Relaxed structures: Nb3Sb on amorphous Al2O3

The learned potential PET-MAD made the oxide and the electrode by melting and quenching. DFT then relaxed the atoms toward forces of 0.1 eV/Å.

A periodic stack of oxide and electrode (Al58Nb44O87Sb15), relaxed in r2SCAN:
204
Lattice="10.5 0 0 0 10.5 0 0 0 26.9581" pbc="T T T"
O 7.587 8.405 0.002
Al 9.946 3.328 0.421
O 1.948 5.946 0.508
O 6.948 5.687 0.616
Al 0.297 6.345 0.677
O 1.239 3.209 1.052
O 4.367 1.655 1.163
O 9.134 1.878 1.185
O 4.15 4.571 1.179
O 6.562 3.212 1.347
O 9.898 4.94 1.338
O 2.479 9.529 1.305
O 6.745 0.176 1.395
Al 4.969 10.343 1.438
Al 9.991 0.338 1.575
Al 7.446 1.742 1.707
Al 7.33 8.969 1.719
Al 2.853 5.525 1.924
O 5.551 8.583 1.929
Al 4.903 3.144 1.987
O 0.304 7.618 1.954
O 0.902 1.026 2.298
Al 7.006 5.862 2.379
Al 1.857 8.311 2.413
O 9.005 9.57 2.366
O 7.832 7.42 2.594
O 3.137 7.15 2.674
Al 2.469 0.326 2.815
Al 1.396 2.861 2.788
Al 9.608 4.709 3.077
O 4.229 10.442 3.102
O 7.884 4.569 3.213
Al 4.774 7.625 3.211
Al 9.445 7.859 3.187
O 2.153 4.635 3.302
O 5.529 6.03 3.333
O 7.512 1.845 3.424
O 2.73 1.977 3.55
O 10.377 3.254 3.666
O 5.386 3.392 3.682
O 1.622 9.472 3.744
O 9.805 6.175 3.907
Al 7.167 3.392 4.346
Al 4.944 10.261 4.73
Al 4.936 4.764 4.756
O 4.811 8.482 4.773
O 9.722 0.58 4.867
Al 7.976 0.931 4.855
O 9.882 8.329 4.881
Al 2.38 5.113 5.117
Al 0.388 9.745 5.071
O 6.562 0.067 5.17
Al 10.145 2.32 5.216
Al 2.867 2.147 5.323
O 3.867 6.131 5.3
O 8.393 2.62 5.539
O 3.524 3.763 5.501
O 6.511 4.606 5.609
Al 10.106 6.655 5.59
O 3.687 0.573 5.771
O 1.231 2.303 5.837
O 1.102 5.896 5.898
Al 4.54 7.478 6.225
O 1.197 9.794 6.54
Al 7.2 5.673 6.832
O 8.838 6.291 6.771
O 6.034 6.975 7.034
Al 2.804 10.016 6.982
O 3.61 8.482 7.311
Sb 0.106 3.753 8.59
Sb 6.723 10.197 8.624
Sb 3.744 4.976 8.696
Nb 9.071 6.428 9.084
Nb 6.232 7.402 9.178
Sb 2.958 0.795 9.273
Sb 7.164 4.22 9.356
Nb 3.725 7.909 9.494
Sb 0.225 8.771 9.578
Nb 1.311 6.036 9.896
Nb 0.272 1.297 10.217
Nb 4.891 2.571 10.309
Nb 7.484 1.46 10.638
Nb 2.244 3.354 10.674
Nb 8.041 8.864 10.794
Nb 4.969 9.995 10.979
Nb 9.629 3.917 11.228
Nb 4.184 5.646 11.405
Nb 7.71 6.127 11.536
Nb 2.362 8.265 11.774
Nb 10.232 7.142 11.925
Nb 2.607 0.854 12.091
Nb 6.57 3.849 12.202
Nb 9.966 10.277 12.204
Nb 5.527 7.711 12.29
Nb 1.448 5.175 12.678
Nb 5.457 1.575 13.049
Nb 6.983 9.955 13.149
Sb 8.425 2.038 13.278
Nb 3.721 3.671 13.319
Nb 0.837 2.254 13.361
Nb 9.083 4.767 13.76
Sb 4.093 9.658 13.879
Nb 6.116 5.686 14.141
Nb 8.325 7.921 14.122
Nb 3.249 6.848 14.191
Nb 1.179 9.627 14.152
Sb 0.408 6.908 14.756
Nb 9.146 10.488 15.089
Nb 3.51 1.741 15.194
Nb 6.555 3.248 15.284
Nb 1.347 4.263 15.433
Nb 5.589 7.851 15.552
Nb 6.292 0.374 15.834
Nb 9.418 2.698 15.963
Nb 3.932 4.755 16.033
Nb 8.547 5.617 16.122
Nb 2.736 8.749 16.308
Sb 1.202 0.761 16.568
Nb 10.415 8.741 16.846
Sb 7.734 8.181 17.115
Nb 1.499 6.386 17.276
Nb 6.274 5.324 17.518
Sb 4.99 2.514 17.625
Nb 2.162 3.086 17.689
Sb 8.646 0.507 17.858
Sb 4.084 6.968 18.027
Nb 7.753 3.13 18.112
Sb 10.203 4.503 18.11
O 2.417 3.637 19.769
O 7.015 4.979 19.985
Al 2.584 5.429 19.974
O 3.664 8.522 20.241
Al 8.688 4.346 20.452
O 6.689 10.002 20.484
O 8.146 2.506 20.581
O 9.328 8.126 20.553
O 1.493 6.702 20.841
O 10.4 3.525 20.89
O 6.186 7.586 20.899
Al 7.727 8.563 20.932
Al 5.136 9.117 20.893
Al 5.786 5.831 20.966
O 0.679 1.211 21.115
O 4.032 5.466 21.075
Al 7.105 1.126 21.164
Al 1.65 2.866 21.161
Al 10.317 7.054 21.463
Al 2.69 7.904 21.532
Al 9.63 1.931 21.565
O 9.365 5.545 21.67
O 5.797 1.802 21.968
O 8.568 0.543 22.13
O 2.78 1.758 22.152
Al 1.635 0.411 22.343
O 1.662 9.145 22.262
O 1.783 4.338 22.396
O 4.576 9.824 22.36
Al 10.497 4.407 22.602
O 7.717 8.518 22.734
O 6.259 5.738 22.772
Al 4.358 2.021 22.851
Al 3.283 5.169 22.968
O 3.271 7.043 22.967
O 9.99 2.758 23.109
O 4.482 3.771 23.212
O 0.069 7.306 23.299
Al 6.656 7.33 23.488
Al 8.39 9.986 23.55
Al 6.071 4.272 23.803
O 0.841 0.185 23.939
O 7.441 3.168 23.931
Al 0.912 8.829 23.906
Al 5.179 9.971 23.953
O 9.888 4.912 24.253
O 5.314 8.194 24.306
O 6.844 10.48 24.265
O 4.445 1.072 24.399
Al 9.48 6.563 24.583
O 9.519 9.104 24.622
Al 9.249 3.23 24.657
Al 7.208 1.61 24.792
O 3.217 5.529 24.787
Al 3.702 7.289 24.772
O 8.927 1.26 24.938
O 7.661 6.776 24.87
O 2.348 8.596 25.185
Al 0.114 0.816 25.46
O 5.777 4.631 25.524
O 0.284 2.687 25.795
O 3.497 3.114 26.047
O 6.272 2.124 26.131
O 1.88 0.825 26.244
Al 4.57 1.6 26.198
Al 4.089 4.951 26.231
O 10.018 7.12 26.238
O 8.576 3.74 26.29
O 4.715 6.816 26.316
Al 9.205 8.734 26.321
Al 6.528 6.961 26.394
Al 1.933 2.567 26.533
Al 2.715 9.795 26.518
O 4.436 10.233 26.6
Al 6.894 3.966 26.743
O 10.125 10.147 26.882

A periodic stack of oxide and electrode (Al58Nb44O87Sb15), relaxed in r2SCAN:
204
Lattice="10.5 0 0 0 10.5 0 0 0 27.643" pbc="T T T"
O 6.136 3.551 0.324
Al 2.75 6.039 0.296
O 8.872 4.701 0.366
Al 0.25 0.665 0.455
Al 5.728 1.859 0.535
O 6.167 6.043 0.522
O 3.949 1.498 0.621
O 3.409 4.307 0.595
Al 3.442 10.267 0.816
O 1.624 10.024 0.883
Al 2.743 2.751 0.961
O 0.971 6.126 0.955
Al 1.026 8.064 1.098
Al 7.24 4.773 1.15
Al 5.558 7.671 1.186
O 9.713 8.396 1.334
Al 10.007 5.412 1.551
O 3.931 6.827 1.567
O 4.83 9.505 1.618
O 10.052 1.341 1.915
O 6.156 1.418 2.169
O 8.707 6.309 2.395
O 6.527 7.888 2.633
O 8.006 9.924 2.599
O 2.239 2.553 2.661
O 0.111 4.259 2.718
O 1.788 7.928 2.719
Al 6.206 10.142 2.672
O 7.258 4.209 2.806
Al 8.409 8.141 2.798
Al 0.457 2.546 2.888
Al 3.185 6.771 3.2
Al 9.129 0.608 3.435
Al 6.507 2.706 3.421
O 2.575 5.185 3.696
Al 7.936 5.609 3.921
O 7.816 1.724 4.111
O 4.879 3.08 4.11
Al 0.931 8.49 4.139
Al 2.992 3.413 4.176
O 10.067 9.607 4.221
O 10.397 1.676 4.274
Al 0.67 5.11 4.333
O 5.769 9.742 4.302
O 4.137 7.544 4.524
O 8.142 7.584 4.497
Al 6.02 7.811 4.458
O 6.27 5.973 4.617
O 9.363 5.033 4.818
O 0.718 6.868 4.871
O 2.14 9.401 5.005
O 1.356 3.628 5.128
O 3.236 1.923 5.549
Al 0.389 2.3 5.841
O 7.275 3.687 5.801
Al 4.865 2.644 5.929
Al 3.283 8.304 5.916
Al 2.607 0.339 5.962
Al 7.871 1.948 5.951
Al 5.789 10.104 6.041
Al 9.977 10.02 6.078
O 8.483 0.308 6.238
Al 6.215 5.065 6.16
O 6.052 1.359 6.276
Al 8.07 7.665 6.309
O 6.456 8.438 6.274
O 0.901 0.668 6.489
Al 8.896 4.598 6.519
O 4.04 9.849 6.511
O 9.438 2.856 6.58
O 4.786 4.222 6.628
Al 0.587 7.032 6.734
O 9.752 8.331 6.684
O 7.652 6.006 6.839
O 2.236 7.476 6.968
O 10.239 5.599 7.296
Sb 7.865 3.556 9.355
Nb 9.764 5.565 9.403
Sb 2.2 5.126 9.736
Sb 0.856 7.986 10.02
Sb 6.799 9.349 10.041
Sb 3.045 2.275 10.327
Sb 5.913 6.637 10.629
Nb 0.079 3.346 10.662
Nb 5.189 3.947 11.051
Nb 8.705 7.58 11.109
Sb 9.745 0.672 11.209
Nb 3.215 6.999 11.575
Nb 7.853 4.931 11.793
Sb 6.702 1.835 11.986
Nb 0.289 5.86 12.091
Nb 1.626 1.16 12.374
Nb 2.376 4.246 12.57
Nb 0.765 9.081 12.665
Nb 7.841 9.853 12.733
Sb 3.806 9.643 12.765
Nb 9.701 3.184 13.206
Nb 4.123 2.286 13.254
Nb 6.209 7.898 13.291
Nb 5.093 5.432 13.374
Nb 9.504 7.671 13.923
Nb 2.592 7.031 14.127
Nb 9.789 0.352 14.356
Nb 6.727 3.2 14.424
Nb 8.074 5.561 14.491
Nb 5.828 0.432 14.594
Sb 1.513 2.679 14.669
Nb 2.348 0.068 15.037
Nb 0.601 5.289 15.12
Nb 3.703 4.287 15.401
Nb 4.251 8.738 15.588
Nb 7.625 8.719 15.65
Nb 0.527 8.61 15.877
Nb 9.475 3.277 15.996
Nb 5.62 6.581 16.205
Nb 4.608 1.876 16.593
Nb 7.612 1.313 16.683
Nb 9.056 6.378 16.948
Nb 2.349 6.452 16.891
Sb 0.172 0.826 17.023
Nb 6.794 4.19 17
Nb 2.116 2.969 17.361
Nb 5.768 9.938 17.618
Nb 2.429 9.667 17.652
Nb 8.881 9.482 18.035
Sb 4.249 4.807 18.224
Nb 0.531 4.825 18.483
Nb 6.854 7.557 18.531
Nb 3.986 7.925 18.599
Sb 0.528 7.705 18.738
Nb 9.063 2.315 18.785
Nb 6.208 2.557 19.222
Sb 3.882 0.906 19.342
Sb 8.207 4.907 19.419
Nb 7.436 0.352 19.817
O 0.306 2.404 20.16
O 1.1 4.904 20.583
O 3.491 8.259 20.63
O 6.522 7.148 20.832
Al 10.099 0.934 20.916
O 5.703 3.314 21.244
Al 6.151 5.045 21.207
O 0.476 9.868 21.231
Al 2.024 8.996 21.329
Al 0.365 6.253 21.436
Al 4.906 7.615 21.408
O 4.513 5.802 21.559
O 8.689 0.088 21.696
Al 0.522 3.456 21.655
O 9.448 7.305 21.664
Al 7.749 7.039 22.107
O 1.571 7.405 22.15
Al 9.488 9.072 22.165
Al 3.411 4.602 22.261
O 6.57 0.821 22.412
O 9.877 2.137 22.446
O 2.215 3.241 22.365
O 5.235 8.903 22.544
O 10.481 4.957 22.74
Al 5.605 2.288 22.76
O 7.012 5.571 22.802
O 2.465 9.91 22.876
Al 8.238 1.518 22.994
O 7.867 8.513 23.026
O 4.455 3.647 23.408
Al 6.759 9.815 23.423
O 4.243 1.149 23.524
O 7.161 2.912 23.609
Al 4.139 9.771 23.62
O 2.958 5.569 23.726
O 10.286 9.383 23.716
Al 3.006 2.377 23.767
Al 2.182 7.102 23.762
Al 1.188 10.404 24.012
Al 7.076 4.54 24.262
Al 10.312 5.306 24.419
O 8.055 0.417 24.464
O 1.48 1.558 24.516
O 3.294 8.237 24.549
O 0.648 6.869 24.672
O 5.622 9.705 24.803
Al 3.983 4.735 24.94
O 8.625 5.025 25.032
Al 10.367 8.4 25.183
O 3.004 3.286 25.391
O 5.74 4.68 25.471
O 1.241 9.539 25.628
O 0.388 4.204 25.73
Al 1.401 2.756 25.861
Al 8.169 0.954 26.129
Al 2.722 8.72 26.125
O 9.164 7.919 26.247
O 8.933 2.431 26.337
Al 9.217 4.066 26.413
O 3.771 5.828 26.419
Al 5.742 9.764 26.52
O 3.981 9.699 26.846
O 6.507 0.842 26.932
Al 5.115 4.896 27.238
O 9.284 10.479 27.215
O 2.174 7.714 27.393
O 1.318 2.124 27.541
O 6.747 8.689 27.575
Al 8.615 8.823 27.577

A periodic stack of oxide and electrode (Al58Nb44O87Sb15), relaxed in r2SCAN:
204
Lattice="10.5 0 0 0 10.5 0 0 0 27.3285" pbc="T T T"
O 4.878 2.299 0.096
O 10.463 7.288 0.112
O 4.225 5.219 0.219
O 7.039 4.024 0.316
O 6.127 10.246 0.268
Al 6.089 8.544 0.414
O 0.653 1.56 0.611
Al 5.372 3.939 0.638
Al 0.83 3.333 0.784
O 7.783 8.027 0.805
Al 2.643 5.192 1.036
Al 5.915 1.177 1.136
O 0.705 9.487 1.157
O 4.649 8.066 1.25
Al 8.167 3.459 1.486
O 7.587 1.719 1.744
O 2.419 3.538 1.655
O 9.912 3.836 1.701
O 1.89 6.498 1.913
Al 0.52 7.748 1.87
Al 0.967 0.489 2.039
O 5.061 3.902 2.417
O 4.897 1.298 2.596
O 9.492 6.818 2.575
Al 7.892 7.613 2.64
Al 3.553 2.667 2.738
O 6.336 6.676 2.734
O 2.477 0.932 2.779
Al 8.289 0.612 2.947
O 7.894 4.462 2.91
Al 4.771 7.554 2.888
O 10.068 0.631 3.079
O 7.727 9.414 3.089
Al 6.239 4.963 3.285
Al 9.579 5.117 3.292
Al 3.906 0.157 3.515
O 3.855 6.246 3.662
Al 2.04 6.48 3.744
O 1.114 8.086 3.659
O 4.459 9.027 3.882
O 0.733 5.218 4.03
O 2.987 3.189 4.357
O 8.148 1.175 4.62
O 7.808 7.427 4.703
Al 10.088 0.698 4.901
Al 7.785 9.144 4.898
O 6.311 4.982 5.018
O 3.951 0.778 5.149
O 0.019 2.374 5.175
O 9.035 4.957 5.215
Al 0.408 8.66 5.237
O 9.4 9.604 5.299
Al 1.568 3.156 5.533
O 1.181 10.312 5.477
Al 4.063 6.014 5.565
O 2.322 6.331 5.572
Al 4.053 2.594 5.738
Al 7.628 6.01 5.715
Al 4.891 9.017 5.726
O 6.459 9.98 5.707
Al 0.632 5.817 5.84
O 5.156 7.319 5.889
Al 7.106 1.287 6.08
O 5.787 2.458 6.058
Al 9.495 3.498 6.166
O 10.388 7.307 6.15
O 4.257 4.4 6.343
Al 2.63 0.341 6.359
O 2.529 2.136 6.612
O 0.617 4.245 6.623
Al 6.016 4.167 6.688
O 3.531 9.382 6.811
O 8.219 2.544 6.889
O 7.182 5.398 7.344
Sb 6.341 10.201 8.73
Sb 9.893 0.297 8.897
Sb 4.082 6.463 9.028
Sb 1.02 7.4 9.02
Nb 3.591 9.237 8.965
Nb 7.766 2.176 9.162
Sb 2.24 1.024 9.347
Sb 5.328 3.376 9.654
Nb 7.214 5.794 9.676
Sb 9.83 3.792 10.034
Nb 8.318 8.917 10.518
Nb 1.805 5.069 10.559
Nb 5.492 8.362 10.738
Nb 0.765 9.333 11.008
Nb 9.71 6.386 11.162
Nb 6.003 1.022 11.271
Nb 2.89 2.886 11.345
Nb 2.808 7.503 11.449
Nb 8.744 1.227 11.514
Nb 4.819 5.467 11.598
Nb 7.481 4.116 11.733
Nb 3.521 10.443 11.944
Nb 7.138 7.008 12.349
Sb 0.864 1.177 12.415
Nb 10.451 3.771 12.986
Nb 9.457 8.924 13.109
Sb 5.004 3.02 13.209
Nb 6.793 9.769 13.207
Nb 0.862 6.824 13.27
Nb 2.839 4.902 13.486
Nb 4.412 7.953 13.622
Nb 7.746 2.347 13.895
Nb 1.933 9.473 13.995
Nb 8.964 5.66 14.179
Nb 2.534 2.026 14.393
Nb 5.772 5.465 14.46
Nb 4.939 0.505 14.619
Nb 10.474 0.994 15.09
Nb 7.661 7.621 15.084
Nb 0.938 4.456 15.557
Nb 2.703 6.711 15.708
Nb 10.483 8.395 15.668
Nb 8.005 0.002 15.854
Nb 3.917 3.744 16.018
Nb 5.303 8.539 16.112
Nb 9.072 3.071 16.199
Nb 2.934 10.046 16.4
Sb 6.246 2.297 16.47
Nb 7.372 5.16 16.668
Sb 1.795 2.228 17.318
Sb 4.818 6.012 17.444
Nb 9.918 6.097 17.539
Nb 10.495 10.475 17.531
Sb 7.973 8.32 17.85
Nb 5.89 10.354 17.926
Sb 1.618 8.079 17.993
Nb 1.977 5.085 18.085
Sb 8.291 1.331 18.424
Nb 10.121 3.766 18.605
O 3.992 7.637 20.226
O 5.596 10.284 20.152
O 2.406 4.996 20.349
O 9.337 3.214 20.597
O 6.406 2.717 20.93
Al 2.797 6.618 20.87
Al 9.243 6.649 20.932
Al 4.432 9.147 20.874
O 1.214 2.267 20.998
O 1.164 7.416 21.027
O 2.845 10.071 20.978
Al 6.602 0.914 21.097
Al 7.829 3.828 21.097
O 7.707 5.617 21.07
Al 1.314 9.163 21.234
O 0.11 10.466 21.207
O 8.718 8.264 21.334
Al 10.018 1.778 21.438
O 3.608 2.518 21.39
Al 2.182 3.675 21.424
O 8.306 0.817 21.57
Al 2.48 1.153 21.613
Al 5.042 3.354 21.871
O 5.064 5.069 21.862
Al 9.109 9.779 21.95
Al 6.605 5.566 22.461
O 4.825 8.741 22.56
O 5.84 0.72 22.737
O 9.947 6.257 22.663
O 2.84 6.643 22.691
O 7.56 3.976 22.925
Al 1.089 7.074 22.969
O 1.188 8.847 23.007
O 10.13 2.439 23.161
O 2.111 3.808 23.232
O 1.953 0.898 23.287
Al 4.288 7.219 23.536
O 6.191 6.774 23.642
O 5.003 3.212 23.712
O 9.455 10.044 23.69
Al 5.212 9.846 23.923
Al 8.737 3.131 24.023
Al 5.996 1.822 24.117
Al 0.746 10.186 24.09
Al 1.286 2.338 24.168
Al 3.523 4.059 24.343
Al 9.611 5.979 24.411
O 6.892 9.407 24.628
O 7.708 1.725 24.679
O 0.779 6.504 24.734
O 4.04 5.711 24.826
O 4.06 8.607 24.831
Al 6.939 7.658 24.937
O 4.905 0.786 25.03
O 9.316 4.405 25.012
Al 8.329 10.497 24.965
O 0.458 1.173 25.286
O 8.598 7.24 25.338
O 2.818 2.766 25.403
O 1.14 9.274 25.597
Al 2.814 9.017 26.059
Al 3.781 1.468 26.22
O 5.887 7.392 26.335
Al 1.149 6.482 26.429
Al 4.322 6.552 26.378
O 9.192 9.913 26.442
O 2.724 7.308 26.667
Al 0.541 0.095 26.753
O 2.891 0.103 26.816
Al 9.054 8.163 26.889
O 1.363 4.836 27.137

A periodic stack of oxide and electrode (Al58Nb44O87Sb15), relaxed in r2SCAN:
204
Lattice="10.5 0 0 0 10.5 0 0 0 27.5502" pbc="T T T"
O 4.707 2.906 0.029
Al 3.811 1.395 0.146
Al 2.077 8.379 0.066
O 5.93 7.579 0.282
Al 10.02 9.901 0.301
O 5.301 0.142 0.441
Al 9.462 5.531 0.448
O 8.884 3.811 0.644
Al 2.236 5.763 0.575
O 1.393 9.872 0.585
Al 6.27 3.325 0.66
Al 4.84 8.962 0.662
Al 6.986 0.233 0.914
O 9.98 1.053 0.891
O 7.282 1.946 1.024
O 0.564 5.305 1.067
O 8.363 6.664 1.175
Al 1.333 1.091 1.377
Al 6.636 6.436 1.502
O 2.577 7.344 1.457
O 5.869 4.83 1.608
O 9.913 8.733 1.628
Al 9.062 2.328 1.73
O 3.193 1.357 1.918
O 2.71 4.675 2.079
O 7.132 9.633 2.336
Al 8.375 8.178 2.428
O 4.382 9.039 2.35
O 0.573 2.587 2.462
Al 0.998 4.333 2.536
Al 4.353 4.836 2.673
Al 3.366 7.743 3.006
O 0.961 0.133 3.091
O 6.981 7.156 3.076
Al 0.449 8.952 3.11
O 8.413 2.186 3.331
Al 3.9 1.902 3.437
O 4.486 6.428 3.359
Al 5.679 9.66 3.501
O 5.434 0.935 3.705
O 4.724 3.482 3.721
O 0.033 4.78 3.859
O 1.839 8.035 3.942
O 9.441 8.334 3.884
Al 0.866 1.611 4.023
Al 7.119 1.543 4.288
O 2.433 2.365 4.441
Al 5.981 7.006 4.558
O 5.242 8.561 4.743
O 7.728 0.117 5.059
O 2.366 5.487 5.26
O 5.929 5.43 5.411
Al 5.299 3.791 5.468
Al 10.286 4.93 5.544
Al 1.749 7.064 5.505
Al 9.114 7.854 5.505
O 0.161 1.158 5.565
O 6.694 2.697 5.578
Al 2.481 3.808 5.707
O 7.557 7.203 5.804
O 10.471 6.72 5.86
Al 9.104 0.339 6.025
O 8.684 4.616 6.236
O 3.962 3.441 6.449
O 0.802 3.652 6.382
O 9.731 9.229 6.43
Al 7.224 5.692 6.658
Al 7.813 3.162 6.889
O 1.991 8.086 6.912
O 8.926 1.816 7.137
Al 0.222 2.151 7.112
Al 0.353 8.393 7.571
O 6.738 4.31 7.705
O 1.053 1.535 8.521
Sb 5.278 7.374 8.512
Nb 2.644 8.453 9.049
Sb 8.022 9.432 9.428
Sb 1.681 5.502 9.481
Nb 5.911 4.832 9.593
Sb 5.537 1.978 9.715
Nb 0.374 10.137 9.728
Nb 9.777 7.263 9.788
Nb 2.863 1.03 10.091
Nb 0.812 2.789 10.229
Nb 5.286 9.651 10.167
Nb 9.158 4.521 10.373
Nb 8.271 1.63 10.647
Nb 7.032 6.937 10.8
Nb 3.886 6.88 11.015
Nb 3.855 3.721 11.404
Nb 1.105 8.002 11.389
Nb 6.903 3.603 11.837
Nb 0.173 0.615 11.989
Nb 2.888 9.817 12.05
Nb 1.373 5.08 12.29
Nb 8.373 9.382 12.322
Nb 5.22 0.848 12.357
Sb 9.31 6.525 12.46
Nb 9.902 3.388 12.79
Sb 5.635 8.523 12.813
Nb 2.29 2.287 13.038
Nb 5.162 5.551 13.118
Nb 8.038 1.559 13.578
Sb 2.647 7.088 13.737
Nb 5.172 2.651 14.236
Nb 0.262 8.491 14.243
Nb 0.591 0.639 14.525
Sb 7.684 4.399 14.485
Nb 7.645 7.349 14.721
Nb 3.444 10.04 14.825
Nb 3.197 4.322 14.947
Nb 0.036 5.682 14.862
Nb 6.167 10.22 15.103
Nb 4.88 7.376 15.392
Nb 10.019 3.109 15.623
Nb 8.702 10.088 15.618
Nb 2.257 1.952 16.267
Nb 7.52 2.272 16.419
Nb 5.683 4.953 16.372
Nb 2.26 7.253 16.518
Nb 4.905 1.925 16.838
Sb 9.822 7.713 16.788
Nb 1.293 9.777 16.993
Sb 1.279 4.598 17.198
Nb 8.518 5.192 17.201
Nb 6.94 7.712 17.233
Nb 4.089 9.502 17.345
Sb 10.003 1.22 17.688
Sb 6.825 10.434 17.947
Nb 3.721 3.97 18.301
Sb 4.454 6.802 18.303
Sb 6.464 3.586 18.741
Sb 3.036 1.048 18.902
O 9.146 5.45 19.145
Al 9.883 6.874 20.026
O 0.509 8.201 20.049
Al 9.854 4.244 20.363
O 0.408 2.826 20.48
O 3.185 4.079 20.497
O 0.509 5.566 20.66
O 9.116 0.343 20.83
Al 4.861 4.989 21.003
O 8.555 7.671 20.979
O 6.389 5.976 21.096
Al 2.196 2.667 21.253
Al 10.291 1.426 21.429
Al 2.09 5.418 21.442
O 8.611 3.996 21.512
Al 1.177 8.504 21.594
Al 8.901 9.34 21.607
O 1.505 1.066 21.822
O 3.713 6.135 21.756
Al 6.996 7.388 22.044
O 2.754 9.151 22.008
Al 7.264 4.801 22.124
O 5.696 3.886 22.277
O 1.752 3.984 22.514
O 1.593 6.953 22.478
O 7.413 9.176 22.584
O 10.428 9.276 22.585
O 3.525 2.123 22.747
Al 3.597 7.67 22.726
O 5.354 7.973 22.661
Al 2.76 0.293 22.847
O 9.708 1.997 23.023
O 7.699 6.129 23.309
Al 5.193 2.552 23.365
Al 5.896 9.478 23.448
O 4.341 10.323 23.63
O 6.618 1.577 23.718
Al 8.326 1.456 24.029
Al 2.723 3.688 23.991
O 10.154 5.017 23.996
Al 0.939 6.236 23.956
Al 10.354 3.271 24.077
O 10.304 7.5 24.439
Al 0.07 9.388 24.391
O 2.4 5.403 24.535
O 3.308 7.946 24.525
O 8.823 10.333 24.524
O 1.597 10.459 24.467
O 4.366 3.475 24.729
Al 8.91 6.353 24.668
O 1.427 2.725 24.802
O 8.943 2.744 25.209
O 5.787 9.07 25.259
Al 3.979 9.554 25.278
O 5.116 6.12 25.547
O 7.856 7.6 25.576
Al 1.962 1.27 25.7
Al 3.262 6.493 25.664
Al 8.432 9.243 25.853
O 3.62 0.686 25.999
Al 6.143 7.454 25.969
Al 4.846 4.334 26.233
O 10.218 9.269 26.211
O 9.072 5.419 26.265
Al 8.37 3.813 26.438
O 6.651 4.052 26.614
O 1.75 6.933 26.69
O 3.67 8.74 26.933
O 3.471 5.185 27.019
O 1.946 1.811 27.379
O 8.106 9.928 27.407
